Relaxed surfaces of Mg2NiHg (Fm-3m)

Miller indices refer to the conventional cell with roughly a = 6.5 Å. A slab's termination, or an adsorbate's site, needn't be the most stable one. Unless it was free, the lattice is the bulk crystal's, which may come from another functional.

A (110) slab (4 Hg, 8 Mg and 4 Ni atoms), relaxed in RPBE:
16
Lattice="4.6734 0 0 0 6.6092 0 0 0 21.3301" pbc="T T F"
Hg 0 3.305 6.715
Mg 2.337 1.619 7.146
Mg 2.337 4.99 7.146
Ni 0 0 7.447
Mg 0 1.742 9.407
Mg 0 4.867 9.407
Hg 2.337 0 9.527
Ni 2.337 3.305 9.693
Ni 0 0 11.638
Hg 0 3.305 11.803
Mg 2.337 1.563 11.923
Mg 2.337 5.046 11.923
Ni 2.337 3.305 13.883
Mg 0 1.686 14.184
Mg 0 4.924 14.184
Hg 2.337 0 14.615

A (110) slab with H added as an adsorbate (1 H, 8 Hg, 16 Mg and 8 Ni atoms), relaxed in RPBE with the first 16 atoms held:
33
Lattice="4.6734 6.6092 0 -4.6734 6.6092 0 0 0 21.3301" pbc="T T F"
Hg 0 3.305 5.465
Hg 0 9.914 5.465
Mg -2.337 4.99 5.896
Mg 2.337 4.99 5.896
Mg -2.337 8.228 5.896
Mg 2.337 8.228 5.896
Ni 0 0 6.197
Ni 0 6.609 6.197
Mg 0 1.742 8.157
Mg 0 4.867 8.157
Mg 0 8.351 8.157
Mg 0 11.477 8.157
Hg -2.337 6.609 8.277
Hg 2.337 6.609 8.277
Ni -2.337 3.305 8.443
Ni 2.337 3.305 8.443
Ni 0.218 6.528 10.439
Ni -4.455 6.691 10.439
Hg 0.232 3.305 10.56
Mg 2.575 5.111 10.62
Mg -2.098 8.108 10.62
Hg 0.165 9.914 10.649
Mg -2.155 5.001 10.685
Mg 2.519 8.218 10.685
Ni -2.092 9.914 12.531
Ni 2.31 9.914 12.738
Mg 0.588 1.591 12.924
Mg 0.588 5.018 12.924
Mg -0.051 8.189 12.968
Mg -0.051 11.639 12.968
Hg -2.045 5.957 13.572
Hg 2.629 7.261 13.572
H 1.579 3.305 13.74

A (110) slab with H added as an adsorbate (1 H, 8 Hg, 16 Mg and 8 Ni atoms), relaxed in RPBE with the first 16 atoms held:
33
Lattice="4.6734 6.6092 0 -4.6734 6.6092 0 0 0 21.3301" pbc="T T F"
Hg 0 3.305 5.465
Hg 0 9.914 5.465
Mg -2.337 4.99 5.896
Mg 2.337 4.99 5.896
Mg -2.337 8.228 5.896
Mg 2.337 8.228 5.896
Ni 0 0 6.197
Ni 0 6.609 6.197
Mg 0 1.742 8.157
Mg 0 4.867 8.157
Mg 0 8.351 8.157
Mg 0 11.477 8.157
Hg -2.337 6.609 8.277
Hg 2.337 6.609 8.277
Ni -2.337 3.305 8.443
Ni 2.337 3.305 8.443
Ni 0.239 6.569 10.439
Mg -2.083 5.072 10.536
Ni -4.407 6.6 10.464
Hg 0.267 3.277 10.622
Mg 2.568 8.136 10.574
Hg 0.293 9.932 10.621
Mg 2.581 5.033 10.705
Mg -2.062 8.171 10.765
Ni -2.001 3.382 12.474
Ni -1.504 10.006 12.713
Mg -0.197 1.475 12.897
Mg -0.111 5.14 12.865
Mg 0.686 8.214 12.976
Mg 0.692 11.674 12.983
H -1.999 4.425 13.642
Hg 2.59 5.885 13.676
Hg -2.124 7.638 13.848

A (110) slab (8 Hg, 16 Mg and 8 Ni atoms), relaxed in RPBE with the first 16 atoms held:
32
Lattice="4.6734 6.6092 0 -4.6734 6.6092 0 0 0 21.3301" pbc="T T F"
Hg 0 3.305 5.465
Hg 0 9.914 5.465
Mg -2.337 4.99 5.896
Mg 2.337 4.99 5.896
Mg -2.337 8.228 5.896
Mg 2.337 8.228 5.896
Ni 0 0 6.197
Ni 0 6.609 6.197
Mg 0 1.742 8.157
Mg 0 4.867 8.157
Mg 0 8.351 8.157
Mg 0 11.477 8.157
Hg -2.337 6.609 8.277
Hg 2.337 6.609 8.277
Ni -2.337 3.305 8.443
Ni 2.337 3.305 8.443
Ni -4.44 6.615 10.412
Ni 0.234 6.603 10.412
Hg 0.31 3.305 10.566
Hg 0.185 9.914 10.558
Mg -2.106 4.975 10.673
Mg 2.573 5.141 10.659
Mg -2.1 8.078 10.659
Mg 2.567 8.244 10.673
Ni -2.08 9.914 12.478
Ni -2.064 3.305 12.758
Mg 0.461 1.656 12.942
Mg 0.461 4.953 12.942
Mg 0.039 8.253 12.927
Mg 0.039 11.575 12.927
Hg -2.076 6.174 13.447
Hg 2.597 7.045 13.447
